Relaxed structures: P21/c Pd7Se2(001) on P-421c Pd4Se(100)

1 cell of Pd7Se2(001) on 1 of Pd4Se(100), with [010] along [010]; the film is strained by +2.0% and −2.0% in the plane and +0.4% along its normal. The learned potential PET-MAD placed the film on the substrate, for up to three pairs of terminations. DFT then relaxed up to 6 Å on each side of the interface, with the rest of the substrate held and the rest of the film rigid, and the same atoms of each slab alone.

The interface (41 Pd and 11 Se atoms), relaxed in r2SCAN+rVV10:
52
Lattice="5.255 0 0 0 5.6772 0 0 0 40.32" pbc="T T F"
Se 2.663 2.848 6.757
Pd 3.904 4.776 7.606
Pd 4.542 1.968 8.022
Pd 1.958 0.989 8.208
Pd 1.343 3.781 8.579
Se 0.043 0.04 9.377
Pd 3.79 3.745 10.122
Pd 3.337 0.883 10.661
Pd 0.687 1.99 10.804
Pd 1.206 4.79 11.33
Se 2.627 2.839 12.038
Pd 4.037 4.797 12.712
Pd 4.581 1.958 13.256
Pd 1.953 0.88 13.448
Pd 1.369 3.811 13.964
Se 5.157 5.667 14.644
Pd 3.584 3.111 15.47
Pd 0.878 1.874 15.852
Pd 3.139 0.202 15.972
Pd 0.515 4.599 16.72
Se 2.337 3.031 17.527
Pd 4.419 1.806 17.946
Pd 1.611 0.825 18.413
Pd 3.673 4.814 18.604
Pd 0.883 3.828 19.349
Pd 3.044 2.337 20.159
Pd 5.178 0.716 20.531
Se 4.427 4.089 21.123
Pd 2.388 5.476 21.239
Pd 1.149 2.851 21.96
Pd 3.866 2.078 22.749
Pd 5.13 5.215 23.257
Se 1.847 0.983 23.496
Pd 2.593 4.255 23.949
Pd 0.427 2.587 24.684
Pd 3.478 0.967 25.365
Se 4.247 4.221 25.796
Pd 0.936 0.021 26.093
Pd 2.218 3.14 26.624
Pd 4.848 2.393 27.423
Pd 3.562 5.508 27.959
Se 1.611 1.301 28.248
Pd 0.68 4.499 28.846
Pd 2.968 3.065 29.42
Pd 5.126 1.344 29.927
Pd 2.523 0.33 30.431
Se 4.507 4.311 30.903
Pd 1.246 3.097 31.727
Pd 3.843 2.302 32.209
Pd 0.42 0.216 32.365
Pd 3.044 5.051 32.876
Se 2.021 1.523 33.576

The strained slab of P21/c Pd7Se2(001) alone (21 Pd and 6 Se atoms), relaxed in r2SCAN+rVV10:
27
Lattice="5.255 0 0 0 5.6772 0 0 0 26.88" pbc="T T F"
Se 4.706 4.046 6.745
Pd 3.202 2.162 6.9
Pd 0.333 0.606 7.627
Pd 3.04 5.194 8.059
Pd 1.024 3.265 8.385
Pd 3.81 2.342 9.411
Se 1.794 1.005 9.649
Pd 5.069 5.167 10.102
Pd 2.448 4.322 10.654
Pd 0.48 2.462 11.217
Pd 3.401 1.014 11.857
Se 4.269 4.212 12.351
Pd 0.958 0.011 12.648
Pd 2.24 3.13 13.178
Pd 4.87 2.384 13.978
Pd 3.584 5.498 14.513
Se 1.633 1.291 14.803
Pd 0.702 4.489 15.4
Pd 2.99 3.055 15.974
Pd 5.148 1.334 16.481
Pd 2.545 0.32 16.985
Se 4.529 4.302 17.457
Pd 1.268 3.088 18.282
Pd 3.865 2.292 18.763
Pd 0.442 0.206 18.92
Pd 3.067 5.042 19.43
Se 2.043 1.513 20.131

The interface (41 Pd and 11 Se atoms), relaxed in r2SCAN+rVV10:
52
Lattice="5.255 0 0 0 5.6772 0 0 0 40.32" pbc="T T F"
Se 2.663 2.848 6.882
Pd 3.904 4.776 7.731
Pd 4.542 1.968 8.146
Pd 1.958 0.989 8.333
Pd 1.343 3.781 8.704
Se 0.043 0.04 9.502
Pd 3.79 3.745 10.247
Pd 3.337 0.883 10.786
Pd 0.687 1.99 10.929
Pd 1.206 4.79 11.455
Se 2.627 2.839 12.163
Pd 4.037 4.797 12.837
Pd 4.581 1.958 13.38
Pd 1.953 0.88 13.573
Pd 1.413 3.745 14.081
Se 5.235 5.655 14.775
Pd 3.82 3.694 15.481
Pd 3.302 0.842 16.023
Pd 0.697 1.96 16.085
Pd 1.152 4.782 16.74
Se 2.561 2.831 17.42
Pd 3.99 4.676 18.188
Pd 4.667 1.891 18.482
Pd 2.01 0.882 18.777
Pd 1.335 3.834 19.398
Se 5.162 0.046 20.028
Pd 3.642 2.953 20.719
Pd 1.002 1.823 21.222
Pd 3.086 5.633 21.274
Pd 0.433 4.512 22.123
Se 2.382 3.17 22.831
Pd 4.348 1.67 23.13
Pd 1.732 0.74 23.669
Pd 3.805 4.661 24.144
Pd 0.846 3.223 24.801
Se 5.19 0.691 25.354
Pd 3.299 2.196 25.651
Pd 2.017 5.315 26.181
Pd 4.642 4.569 26.98
Pd 0.673 2.006 27.516
Se 2.624 3.476 27.806
Pd 3.383 1.067 28.253
Pd 1.131 5.248 28.92
Pd 4.45 3.385 29.517
Pd 1.831 2.582 30.076
Se 5.098 1.021 30.492
Pd 3.07 5.432 30.717
Pd 0.598 4.495 31.756
Pd 3.879 2.489 32.131
Pd 1.306 1.39 32.516
Pd 3.605 5.456 33.237
Se 2.102 3.571 33.423

The strained slab of P21/c Pd7Se2(001) alone (21 Pd and 6 Se atoms), relaxed in r2SCAN+rVV10:
27
Lattice="5.255 0 0 0 5.6772 0 0 0 26.88" pbc="T T F"
Se 4.876 0.418 6.784
Pd 3.818 2.632 7.372
Pd 1.151 1.804 7.991
Pd 2.987 5.425 8.127
Pd 0.308 4.569 8.653
Se 2.396 3.365 9.36
Pd 4.258 1.709 9.87
Pd 1.624 0.654 10.409
Pd 3.84 4.67 10.893
Pd 0.926 3.26 11.356
Se 5.175 0.712 12.106
Pd 3.285 2.183 12.362
Pd 2.002 5.302 12.893
Pd 4.628 4.556 13.692
Pd 0.659 1.993 14.227
Se 2.61 3.464 14.517
Pd 3.368 1.054 14.964
Pd 1.116 5.235 15.631
Pd 4.436 3.373 16.229
Pd 1.817 2.569 16.788
Se 5.083 1.008 17.204
Pd 3.056 5.42 17.429
Pd 0.584 4.482 18.467
Pd 3.864 2.476 18.843
Pd 1.291 1.378 19.227
Pd 3.59 5.444 19.948
Se 2.087 3.558 20.135

The interface (41 Pd and 11 Se atoms), relaxed in r2SCAN+rVV10:
52
Lattice="5.255 0 0 0 5.6772 0 0 0 40.32" pbc="T T F"
Pd 3.844 4.692 6.874
Pd 4.522 2.062 7.425
Pd 2.035 1.083 7.58
Pd 1.436 3.742 7.841
Se 0.074 5.673 8.459
Pd 3.772 3.767 9.387
Pd 3.406 0.884 9.916
Pd 0.714 1.993 10.029
Pd 1.185 4.824 10.54
Se 2.608 2.839 11.284
Pd 4.037 4.797 11.94
Pd 4.581 1.958 12.484
Pd 1.953 0.88 12.676
Pd 1.41 3.719 13.219
Se 5.249 5.661 13.877
Pd 3.838 3.718 14.572
Pd 3.299 0.882 15.095
Pd 0.675 1.96 15.254
Pd 1.211 4.823 15.884
Se 2.581 2.836 16.495
Pd 4.001 4.815 17.162
Pd 4.595 2.015 17.65
Pd 1.975 0.916 17.99
Pd 1.4 3.71 18.525
Se 5.162 0.092 19.081
Pd 3.988 3.772 19.783
Se 2.397 2.115 20.524
Pd 1.72 5.398 20.732
Pd 4.323 0.738 21.404
Pd 0.571 3.087 21.739
Pd 3.196 3.782 22.472
Pd 1.882 0.829 23.245
Se 5.166 4.998 23.294
Pd 4.49 1.789 23.921
Pd 1.384 3.462 24.502
Pd 3.585 5.028 25.163
Se 2.783 1.813 25.652
Pd 0.839 0.336 25.949
Pd 4.811 2.894 26.48
Pd 2.182 3.64 27.279
Pd 3.468 0.526 27.815
Se 0.164 4.733 28.104
Pd 1.095 1.535 28.701
Pd 4.062 2.969 29.276
Pd 1.903 4.69 29.783
Pd 4.507 0.027 30.287
Se 2.523 1.722 30.759
Pd 0.529 2.936 31.583
Pd 3.187 3.732 32.065
Pd 1.355 0.141 32.221
Pd 3.985 0.983 32.732
Se 5.009 4.511 33.432
